Relaxed surfaces of CaPt2In7 (I4/mmm)

Miller indices refer to the conventional cell with roughly a = 4.7 Å, c = 21.7 Å. A slab's termination, or an adsorbate's site, needn't be the most stable one. Unless it was free, the lattice is the bulk crystal's, which may come from another functional.

A (001) slab (2 Ca, 14 In and 4 Pt atoms), relaxed in r2SCAN with the first 10 atoms held:
20
Lattice="6.5382 0 0 0 6.5382 0 0 0 23.5547" pbc="T T F"
In 1.635 1.635 10.627
In 4.904 1.635 10.627
In 1.635 4.904 10.627
In 4.904 4.904 10.627
Pt 3.269 0 12.253
Pt 0 3.269 12.253
In 1.635 1.635 13.743
In 4.904 1.635 13.743
In 1.635 4.904 13.743
In 4.904 4.904 13.743
In 4.345 1.076 7.652
In 1.076 2.193 7.652
In 5.462 4.345 7.652
In 2.193 5.462 7.652
Pt 0 0 8.918
Pt 3.269 3.269 8.918
In 0 0 15.841
In 3.269 3.269 15.841
Ca 3.269 0 16.117
Ca 0 3.269 16.117

A (103) slab (6 Ca, 42 In and 12 Pt atoms), relaxed in r2SCAN:
60
Lattice="9.2464 0 0 -2.3116 12.8654 0 0 0 26.7022" pbc="T T F"
Ca -0.001 0.248 7.549
In 6.944 9.666 8.008
In 2.313 9.639 8.09
In 2.42 2.122 8.545
In 6.824 2.134 8.543
In -0.023 5.802 8.788
In 4.649 5.839 8.788
In 0.086 11.746 9.276
In 4.533 11.74 9.266
Pt -0.01 3.148 9.535
Pt 2.302 7.203 9.463
Pt 6.941 7.299 9.457
Pt 4.623 3.254 9.65
In 0.014 8.582 10.102
In 4.607 8.588 10.093
In 4.626 0.684 10.507
In 2.282 4.515 10.487
In 6.954 4.542 10.497
In -0.006 0.688 10.656
Ca 2.316 10.416 11.437
Ca 6.93 10.401 11.397
In 2.316 7.203 12.137
In 6.939 7.205 12.138
In -0.002 3.32 12.37
In 4.623 3.304 12.418
In 0.003 12.38 12.516
In 4.621 12.372 12.526
Pt 2.307 4.688 13.28
Pt 6.937 4.702 13.318
Pt 0.005 0.701 13.422
Pt 4.621 0.687 13.385
In 0 9.127 13.351
In 4.623 9.127 13.351
In -0.003 5.875 14.186
In 4.625 5.883 14.176
In 2.313 2.07 14.333
In 6.935 2.085 14.285
In 2.307 11.05 14.565
In 6.931 11.051 14.565
Ca 6.931 7.839 15.265
Ca 2.317 7.854 15.305
In 2.317 4.701 16.046
In 4.604 0.848 16.205
In 0.03 0.875 16.215
In 6.932 4.705 16.196
In -0.014 9.672 16.6
In 4.639 9.667 16.609
Pt 6.935 2.136 17.052
Pt 2.322 2.241 17.167
Pt 2.306 10.956 17.245
Pt 6.944 11.052 17.239
In -0.086 6.509 17.427
In 4.713 6.515 17.436
In 4.597 12.415 17.915
In 0.023 12.453 17.914
In -0.109 3.267 18.157
In 4.734 3.255 18.159
In 6.933 8.615 18.613
In 2.302 8.589 18.694
Ca 2.313 5.141 19.153

A (105) slab (8 Ca, 56 In and 16 Pt atoms), relaxed in r2SCAN:
80
Lattice="9.2464 0 0 -2.3116 15.8435 0 0 0 27.6685" pbc="T T F"
In 0 7.849 7.541
In 4.619 11.113 7.583
In 0.001 10.818 7.736
In 2.323 14.485 8.621
In 6.92 14.487 8.622
In 2.287 2.421 8.707
In 6.946 2.422 8.718
Ca 2.223 5.756 8.839
Ca 7.022 5.754 8.831
Pt 2.323 11.78 8.866
Pt 6.918 11.777 8.864
In 2.409 9.058 9.081
In 6.838 9.056 9.071
Pt -0.003 15.68 9.649
Pt 4.621 15.694 9.67
In -0.004 12.837 10
In 4.624 12.847 10.1
In 4.619 0.986 10.541
In 4.614 4.151 10.476
In 4.623 7.417 10.501
In -0.001 0.959 10.58
In 0.004 4.115 10.577
In 0.001 7.456 10.65
In 2.309 11.093 11.548
In 6.94 11.1 11.548
Pt 2.34 8.331 11.868
Pt 6.908 8.34 11.859
Ca 2.318 2.39 12.239
Ca 6.925 2.404 12.24
In 2.33 5.646 12.206
In 6.917 5.652 12.176
In 0.014 14.94 12.237
In 4.609 14.958 12.261
Pt 0.001 12.219 12.757
Pt 4.626 12.217 12.804
In 0 9.411 13.048
In 4.622 9.409 13.041
In -0.001 0.659 13.834
In 4.625 0.674 13.835
In 0.005 4.011 13.791
In 4.616 4.007 13.787
In 2.307 13.165 13.878
In 6.942 13.169 13.882
In 2.312 7.765 14.621
In 6.936 7.767 14.627
Pt 2.311 4.957 14.912
Pt 6.932 4.959 14.864
In 2.298 2.236 15.432
In 6.949 2.219 15.408
Ca -0.006 14.787 15.43
Ca 4.633 14.772 15.429
In -0.019 11.53 15.463
In 4.641 11.525 15.492
Pt -0.028 8.845 15.8
Pt 4.65 8.836 15.81
In 0.003 6.083 16.12
In 4.618 6.076 16.12
In 2.31 9.72 17.019
In 0.004 0.346 17.127
In 4.624 0.374 17.088
In 2.307 13.061 17.091
In 6.935 9.76 17.167
In 6.944 13.025 17.192
In 6.934 4.329 17.569
In 2.316 4.339 17.668
Pt 2.315 1.496 18.02
Pt 6.937 1.483 17.998
In -0.097 8.118 18.588
In 4.72 8.12 18.597
Pt -0.011 5.397 18.802
Pt 4.64 5.4 18.804
Ca 0.089 11.42 18.829
Ca 4.536 11.422 18.838
In -0.011 2.691 19.047
In 4.638 2.689 19.046
In 0.025 14.755 18.961
In 4.612 14.754 18.95
In 2.311 6.359 19.932
In 6.939 6.063 20.085
In 2.312 9.327 20.128

A (116) slab (5 Ca, 35 In and 10 Pt atoms), relaxed in r2SCAN:
50
Lattice="6.5382 0 0 0 14.6154 0 0 0 25.3805" pbc="T T F"
In 1.696 0.727 7.231
In 4.842 0.727 7.231
Ca 3.269 3.672 7.648
In 0 3.901 7.69
In 1.678 6.63 7.977
In 4.86 6.63 7.977
In 1.559 11.014 8.016
In 4.979 11.014 8.016
Pt 0 13.369 7.994
Pt 0 8.76 8.221
In 1.693 13.327 10.043
In 4.845 13.327 10.043
Ca 0 1.482 10.1
In 3.269 1.566 10.212
Pt 3.269 11.056 10.266
In 1.599 4.342 10.444
In 4.939 4.342 10.444
Pt 3.269 6.491 10.388
In 1.663 8.749 10.375
In 4.876 8.749 10.375
In 1.631 11.052 12.482
In 4.907 11.052 12.482
Pt 0 4.289 12.723
In 1.63 6.568 12.69
In 4.908 6.568 12.69
Pt 0 8.846 12.658
In 0 13.875 12.69
Ca 3.269 13.875 12.69
In 1.631 2.083 12.899
In 4.907 2.083 12.899
In 1.599 8.794 14.937
In 4.939 8.794 14.937
In 1.663 4.387 15.006
In 4.876 4.387 15.006
Pt 3.269 6.644 14.993
Pt 3.269 2.079 15.115
In 3.269 11.569 15.169
Ca 0 11.653 15.28
In 1.693 14.424 15.337
In 4.845 14.424 15.337
Pt 0 4.375 17.16
In 1.559 2.121 17.364
In 4.979 2.121 17.364
In 1.678 6.506 17.404
In 4.86 6.506 17.404
Pt 0 14.381 17.386
In 0 9.235 17.69
Ca 3.269 9.463 17.732
In 1.696 12.408 18.149
In 4.842 12.408 18.149
